Relaxed structures from a DFT study of BEt3 adsorbed on bare Cu(111)

They can include metastable forms and reference structures, such as a clean host or a free molecule. Learned potentials proposed many of the starting structures, and made any amorphous part.

A slab (BC6Cu64H15), relaxed in r2SCAN+rVV10 with the first 32 atoms held:
86
Lattice="10.07 0 0 -5.035 8.7209 0 0 0 27" pbc="T T F"
Cu 0 1.454 5
Cu 2.518 1.454 5
Cu 5.035 1.454 5
Cu 7.553 1.454 5
Cu -1.259 3.634 5
Cu 1.259 3.634 5
Cu 3.776 3.634 5
Cu 6.294 3.634 5
Cu -2.518 5.814 5
Cu 0 5.814 5
Cu 2.518 5.814 5
Cu 5.035 5.814 5
Cu -3.776 7.994 5
Cu -1.259 7.994 5
Cu 1.259 7.994 5
Cu 3.776 7.994 5
Cu 1.259 0.727 7.056
Cu 3.776 0.727 7.056
Cu 6.294 0.727 7.056
Cu 8.811 0.727 7.056
Cu 0 2.907 7.056
Cu 2.518 2.907 7.056
Cu 5.035 2.907 7.056
Cu 7.553 2.907 7.056
Cu -1.259 5.087 7.056
Cu 1.259 5.087 7.056
Cu 3.776 5.087 7.056
Cu 6.294 5.087 7.056
Cu -2.518 7.267 7.056
Cu 0 7.267 7.056
Cu 2.518 7.267 7.056
Cu 5.035 7.267 7.056
Cu 2.479 0.022 9.095
Cu 4.997 0.023 9.101
Cu 7.515 0.022 9.096
Cu 10.031 0.024 9.093
Cu 1.22 2.201 9.093
Cu 3.738 2.202 9.098
Cu 6.255 2.201 9.098
Cu 8.775 2.202 9.094
Cu -0.038 4.382 9.096
Cu 2.479 4.383 9.097
Cu 4.997 4.382 9.097
Cu 7.515 4.382 9.098
Cu -1.298 6.562 9.101
Cu 1.221 6.562 9.101
Cu 3.738 6.563 9.096
Cu 6.256 6.563 9.097
Cu -0.049 1.482 11.13
Cu 2.465 1.484 11.126
Cu 4.984 1.488 11.131
Cu 7.509 1.484 11.122
Cu -1.308 3.658 11.126
Cu 1.21 3.656 11.121
Cu 3.728 3.662 11.126
Cu 6.244 3.662 11.126
Cu -2.572 5.838 11.13
Cu -0.049 5.838 11.125
Cu 2.475 5.84 11.129
Cu 4.985 5.842 11.126
Cu -3.831 8.025 11.121
Cu -1.312 8.025 11.124
Cu 1.214 8.024 11.125
Cu 3.731 8.024 11.125
H -0.029 5.323 13.496
H -1.779 8.251 13.505
H 1.635 8.293 13.508
H 4.84 1.371 13.581
H -2.42 5.766 13.58
H 2.443 6.007 13.598
H 6.349 1.896 14.322
H 2.136 4.433 14.326
H -3.632 6.813 14.314
C 5.532 1.176 14.413
C 1.92 5.5 14.422
C 0.425 5.792 14.395
C -2.6 6.465 14.41
B -0.061 7.287 14.402
C -1.599 7.614 14.396
C 0.991 8.456 14.398
H -0.087 5.256 15.208
H -1.807 8.316 15.217
H 1.702 8.284 15.221
H 4.984 1.406 15.331
H -2.528 5.878 15.329
H 2.384 5.853 15.347

A slab (BC6Cu64H15), relaxed in r2SCAN+rVV10 with the first 32 atoms held:
86
Lattice="10.07 0 0 -5.035 8.7209 0 0 0 27" pbc="T T F"
Cu 0 1.454 5
Cu 2.518 1.454 5
Cu 5.035 1.454 5
Cu 7.553 1.454 5
Cu -1.259 3.634 5
Cu 1.259 3.634 5
Cu 3.776 3.634 5
Cu 6.294 3.634 5
Cu -2.518 5.814 5
Cu 0 5.814 5
Cu 2.518 5.814 5
Cu 5.035 5.814 5
Cu -3.776 7.994 5
Cu -1.259 7.994 5
Cu 1.259 7.994 5
Cu 3.776 7.994 5
Cu 1.259 0.727 7.056
Cu 3.776 0.727 7.056
Cu 6.294 0.727 7.056
Cu 8.811 0.727 7.056
Cu 0 2.907 7.056
Cu 2.518 2.907 7.056
Cu 5.035 2.907 7.056
Cu 7.553 2.907 7.056
Cu -1.259 5.087 7.056
Cu 1.259 5.087 7.056
Cu 3.776 5.087 7.056
Cu 6.294 5.087 7.056
Cu -2.518 7.267 7.056
Cu 0 7.267 7.056
Cu 2.518 7.267 7.056
Cu 5.035 7.267 7.056
Cu 2.48 0.021 9.097
Cu 4.997 0.022 9.094
Cu 7.514 0.023 9.097
Cu 10.032 0.022 9.1
Cu 1.222 2.202 9.097
Cu 3.738 2.201 9.098
Cu 6.255 2.202 9.096
Cu 8.774 2.201 9.096
Cu -0.038 4.383 9.096
Cu 2.479 4.382 9.1
Cu 4.996 4.379 9.096
Cu 7.515 4.382 9.099
Cu -1.295 6.563 9.097
Cu 1.221 6.564 9.096
Cu 3.736 6.565 9.095
Cu 6.259 6.563 9.096
Cu -0.047 1.485 11.127
Cu 2.467 1.477 11.127
Cu 4.988 1.478 11.127
Cu 7.502 1.486 11.127
Cu -1.304 3.659 11.127
Cu 1.207 3.661 11.128
Cu 3.726 3.656 11.128
Cu 6.244 3.659 11.128
Cu -2.559 5.842 11.127
Cu -0.043 5.842 11.126
Cu 2.469 5.845 11.128
Cu 4.987 5.842 11.107
Cu -3.822 8.021 11.13
Cu -1.304 8.024 11.127
Cu 1.208 8.023 11.127
Cu 3.724 8.027 11.126
H 3.647 3.425 13.567
H -2.288 5.906 13.553
H -4.04 7.575 13.631
H 3.554 8.245 13.584
H 5.965 4.095 13.654
H 2.991 5.901 13.656
H 9.601 0.715 14.393
H 2.126 3.691 14.411
H -1.753 4.449 14.386
C -2.467 5.276 14.437
C 3.199 3.897 14.453
C 6.159 4.794 14.49
C 3.501 5.391 14.495
B 5.003 5.861 14.479
C 5.348 7.395 14.484
C 4.207 8.405 14.454
H 3.608 3.375 15.321
H -2.21 5.887 15.307
H -4.067 7.586 15.348
H 3.57 8.323 15.338
H 6.004 4.151 15.371
H 3.021 5.852 15.373

A slab (BC6Cu64H15), relaxed in r2SCAN+rVV10 with the first 32 atoms held:
86
Lattice="10.07 0 0 -5.035 8.7209 0 0 0 27" pbc="T T F"
Cu 0 1.454 5
Cu 2.518 1.454 5
Cu 5.035 1.454 5
Cu 7.553 1.454 5
Cu -1.259 3.634 5
Cu 1.259 3.634 5
Cu 3.776 3.634 5
Cu 6.294 3.634 5
Cu -2.518 5.814 5
Cu 0 5.814 5
Cu 2.518 5.814 5
Cu 5.035 5.814 5
Cu -3.776 7.994 5
Cu -1.259 7.994 5
Cu 1.259 7.994 5
Cu 3.776 7.994 5
Cu 1.259 0.727 7.056
Cu 3.776 0.727 7.056
Cu 6.294 0.727 7.056
Cu 8.811 0.727 7.056
Cu 0 2.907 7.056
Cu 2.518 2.907 7.056
Cu 5.035 2.907 7.056
Cu 7.553 2.907 7.056
Cu -1.259 5.087 7.056
Cu 1.259 5.087 7.056
Cu 3.776 5.087 7.056
Cu 6.294 5.087 7.056
Cu -2.518 7.267 7.056
Cu 0 7.267 7.056
Cu 2.518 7.267 7.056
Cu 5.035 7.267 7.056
Cu 2.479 0.022 9.097
Cu 4.999 0.022 9.099
Cu 7.514 0.022 9.097
Cu 10.032 0.022 9.094
Cu 1.221 2.201 9.095
Cu 3.738 2.203 9.096
Cu 6.257 2.201 9.094
Cu 8.774 2.201 9.094
Cu -0.037 4.381 9.097
Cu 2.48 4.381 9.096
Cu 4.997 4.381 9.095
Cu 7.514 4.382 9.099
Cu -1.298 6.562 9.102
Cu 1.222 6.563 9.098
Cu 3.738 6.564 9.092
Cu 6.256 6.563 9.101
Cu -0.048 1.483 11.127
Cu 2.47 1.484 11.126
Cu 4.986 1.487 11.123
Cu 7.506 1.484 11.125
Cu -1.306 3.655 11.123
Cu 1.215 3.658 11.124
Cu 3.728 3.661 11.132
Cu 6.242 3.659 11.125
Cu -2.567 5.839 11.133
Cu -0.046 5.84 11.121
Cu 2.473 5.839 11.122
Cu 4.98 5.839 11.119
Cu -3.829 8.029 11.126
Cu -1.309 8.025 11.126
Cu 1.216 8.023 11.131
Cu 3.729 8.021 11.122
H -3.019 5.577 13.361
H 1.214 7.765 13.448
H -3.621 8.056 13.628
H -1.238 8.516 13.633
H -0.725 4.314 13.839
H 0.664 5.401 13.785
C -0.282 5.204 14.308
C -2.808 6.148 14.292
B -1.26 6.438 14.288
H 5.241 6.981 14.329
H 6.049 0.512 14.403
C -3.789 7.307 14.415
C -0.733 7.915 14.413
C 0.769 8.169 14.372
H -3.009 5.389 15.064
H 1.29 7.679 15.198
H -1.165 8.333 15.337
H -3.679 7.827 15.37
C 0.039 4.872 15.783
H 0.731 4.032 15.854
H -0.866 4.604 16.332
H 0.496 5.722 16.295

The free adsorbate (BC6H15), relaxed in r2SCAN+rVV10:
22
BC6H15
B 0 0 -0.006
C -2.537 -0.826 0.002
C -1.537 0.327 -0.008
H -3.57 -0.472 -0.004
H -2.41 -1.472 -0.869
H -2.414 -1.454 0.886
H -1.725 0.981 -0.873
H -1.726 1 0.841
C 0.553 2.61 0.007
C 1.052 1.167 -0.004
H 1.376 3.327 0.006
H -0.057 2.815 0.889
H -0.066 2.824 -0.867
H 1.728 0.993 0.846
H 1.714 1.004 -0.868
C 1.984 -1.784 0.014
C 0.485 -1.495 -0.007
H 2.459 -1.364 0.902
H 2.194 -2.855 0.008
H 2.486 -1.348 -0.853
H -0.01 -1.998 0.837
H 0.019 -1.982 -0.877

A slab (BC6Cu64H15), relaxed in rev-vdW-DF2 with the first 32 atoms held:
86
Lattice="10.204 0 0 -5.102 8.8369 0 0 0 27.3591" pbc="T T F"
Cu 0 1.473 5.066
Cu 2.551 1.473 5.066
Cu 5.102 1.473 5.066
Cu 7.653 1.473 5.066
Cu -1.276 3.682 5.066
Cu 1.276 3.682 5.066
Cu 3.826 3.682 5.066
Cu 6.378 3.682 5.066
Cu -2.551 5.891 5.066
Cu 0 5.891 5.066
Cu 2.551 5.891 5.066
Cu 5.102 5.891 5.066
Cu -3.826 8.1 5.066
Cu -1.276 8.1 5.066
Cu 1.276 8.1 5.066
Cu 3.826 8.1 5.066
Cu 1.276 0.737 7.15
Cu 3.826 0.737 7.15
Cu 6.378 0.737 7.15
Cu 8.928 0.737 7.15
Cu 0 2.946 7.15
Cu 2.551 2.946 7.15
Cu 5.102 2.946 7.15
Cu 7.653 2.946 7.15
Cu -1.276 5.155 7.15
Cu 1.276 5.155 7.15
Cu 3.826 5.155 7.15
Cu 6.378 5.155 7.15
Cu -2.551 7.364 7.15
Cu 0 7.364 7.15
Cu 2.552 7.364 7.15
Cu 5.102 7.364 7.15
Cu 2.515 0.02 9.214
Cu 5.068 0.021 9.217
Cu 7.619 0.02 9.214
Cu 10.169 0.021 9.214
Cu 1.24 2.228 9.213
Cu 3.791 2.229 9.216
Cu 6.343 2.229 9.216
Cu 8.895 2.229 9.214
Cu -0.035 4.437 9.214
Cu 2.516 4.438 9.216
Cu 5.067 4.438 9.217
Cu 7.619 4.438 9.216
Cu -1.311 6.647 9.217
Cu 1.242 6.647 9.217
Cu 3.792 6.648 9.215
Cu 6.343 6.648 9.216
Cu -0.042 1.497 11.28
Cu 2.506 1.499 11.276
Cu 5.057 1.501 11.275
Cu 7.614 1.499 11.272
Cu -1.318 3.704 11.276
Cu 1.233 3.703 11.272
Cu 3.784 3.707 11.276
Cu 6.335 3.706 11.276
Cu -2.597 5.912 11.275
Cu -0.043 5.913 11.271
Cu 2.513 5.915 11.275
Cu 5.059 5.916 11.276
Cu -3.873 8.127 11.271
Cu -1.321 8.127 11.27
Cu 1.236 8.126 11.271
Cu 3.786 8.126 11.276
H -0.019 5.423 13.774
H -1.799 8.332 13.786
H 1.616 8.408 13.789
H 4.906 1.381 13.861
H -2.458 5.856 13.864
H 2.454 6.086 13.879
C 5.576 1.173 14.716
H 6.4 1.901 14.662
H 2.148 4.524 14.663
C 1.929 5.602 14.724
C 0.428 5.89 14.686
C -2.615 6.544 14.716
H -3.658 6.893 14.658
B -0.071 7.386 14.698
C -1.616 7.701 14.69
C 0.975 8.565 14.691
H -0.091 5.342 15.5
H -1.829 8.414 15.512
H 1.697 8.393 15.516
H 4.998 1.388 15.629
H -2.515 5.941 15.632
H 2.394 5.985 15.646

A slab (BC6Cu64H15), relaxed in vdW-DF2 with the first 32 atoms held:
86
Lattice="10.6168 0 0 -5.3084 9.1944 0 0 0 28.4661" pbc="T T F"
Cu 0 1.533 5.271
Cu 2.655 1.533 5.271
Cu 5.308 1.533 5.271
Cu 7.963 1.533 5.271
Cu -1.327 3.831 5.271
Cu 1.327 3.831 5.271
Cu 3.981 3.831 5.271
Cu 6.636 3.831 5.271
Cu -2.655 6.13 5.271
Cu 0 6.13 5.271
Cu 2.655 6.13 5.271
Cu 5.308 6.13 5.271
Cu -3.981 8.428 5.271
Cu -1.327 8.428 5.271
Cu 1.327 8.428 5.271
Cu 3.981 8.428 5.271
Cu 1.327 0.766 7.439
Cu 3.981 0.766 7.439
Cu 6.636 0.766 7.439
Cu 9.289 0.766 7.439
Cu 0 3.065 7.439
Cu 2.655 3.065 7.439
Cu 5.308 3.065 7.439
Cu 7.963 3.065 7.439
Cu -1.327 5.363 7.439
Cu 1.327 5.363 7.439
Cu 3.981 5.363 7.439
Cu 6.636 5.363 7.439
Cu -2.655 7.662 7.439
Cu 0 7.662 7.439
Cu 2.655 7.662 7.439
Cu 5.308 7.662 7.439
Cu 2.63 0.014 9.587
Cu 5.286 0.015 9.585
Cu 7.942 0.015 9.586
Cu 10.594 0.015 9.587
Cu 1.304 2.311 9.587
Cu 3.958 2.312 9.589
Cu 6.613 2.313 9.589
Cu 9.268 2.312 9.588
Cu -0.023 4.608 9.586
Cu 2.632 4.609 9.588
Cu 5.286 4.611 9.59
Cu 7.94 4.61 9.589
Cu -1.351 6.909 9.586
Cu 1.306 6.908 9.585
Cu 3.96 6.909 9.588
Cu 6.612 6.909 9.589
Cu -0.022 1.546 11.748
Cu 2.631 1.546 11.744
Cu 5.285 1.548 11.74
Cu 7.943 1.547 11.739
Cu -1.349 3.843 11.743
Cu 1.305 3.841 11.74
Cu 3.959 3.844 11.745
Cu 6.614 3.845 11.745
Cu -2.678 6.141 11.741
Cu -0.022 6.14 11.73
Cu 2.636 6.142 11.739
Cu 5.286 6.143 11.745
Cu -4.005 8.443 11.741
Cu -1.35 8.444 11.732
Cu 1.308 8.441 11.729
Cu 3.961 8.442 11.743
H 5.354 1.314 14.645
H 0.033 5.656 14.606
H -2.415 6.218 14.639
H 2.53 6.224 14.623
H 1.785 8.63 14.589
H -1.655 8.662 14.601
C 6 1.082 15.498
H 6.851 1.769 15.456
H 2.186 4.708 15.453
C 2.017 5.788 15.488
C 0.51 6.13 15.482
C -2.532 6.886 15.499
H -3.552 7.28 15.466
B 0.059 7.65 15.488
C -1.482 8.02 15.483
C 1.15 8.8 15.477
H 0.015 5.627 16.328
H 1.845 8.619 16.312
H -1.67 8.707 16.323
H 5.434 1.313 16.404
H 2.512 6.172 16.384
H -2.444 6.271 16.399

The free adsorbate (BC6H15), relaxed in rev-vdW-DF2:
22
BC6H15
B 0 0 -0.001
C -2.545 -0.829 -0.003
C -1.541 0.326 -0.005
H -3.586 -0.471 -0.011
H -2.415 -1.478 -0.881
H -2.425 -1.464 0.887
H -1.728 0.99 -0.874
H -1.735 1.001 0.853
C 0.555 2.619 0.003
C 1.053 1.171 0
H 1.385 3.34 0
H -0.06 2.831 0.891
H -0.068 2.832 -0.878
H 1.73 1.001 0.862
H 1.725 1.003 -0.866
C 1.99 -1.79 0.008
C 0.488 -1.498 -0.002
H 2.476 -1.368 0.901
H 2.2 -2.87 0.001
H 2.492 -1.353 -0.868
H -0.003 -2.003 0.854
H 0.011 -1.992 -0.873

The free adsorbate (BC6H15), relaxed in vdW-DF2:
22
BC6H15
B 0 0 -0.002
C -2.564 -0.836 -0.001
C -1.549 0.329 -0.007
H -3.594 -0.472 -0.008
H -2.438 -1.479 -0.876
H -2.445 -1.465 0.884
H -1.743 0.981 -0.873
H -1.749 0.994 0.848
C 0.558 2.639 0.005
C 1.06 1.177 -0.002
H 1.388 3.349 0.003
H -0.049 2.848 0.888
H -0.059 2.853 -0.871
H 1.733 1.016 0.854
H 1.723 1.021 -0.867
C 2.006 -1.803 0.011
C 0.489 -1.506 -0.004
H 2.485 -1.385 0.899
H 2.206 -2.877 0.005
H 2.505 -1.372 -0.86
H 0.008 -2.013 0.848
H 0.028 -1.999 -0.874
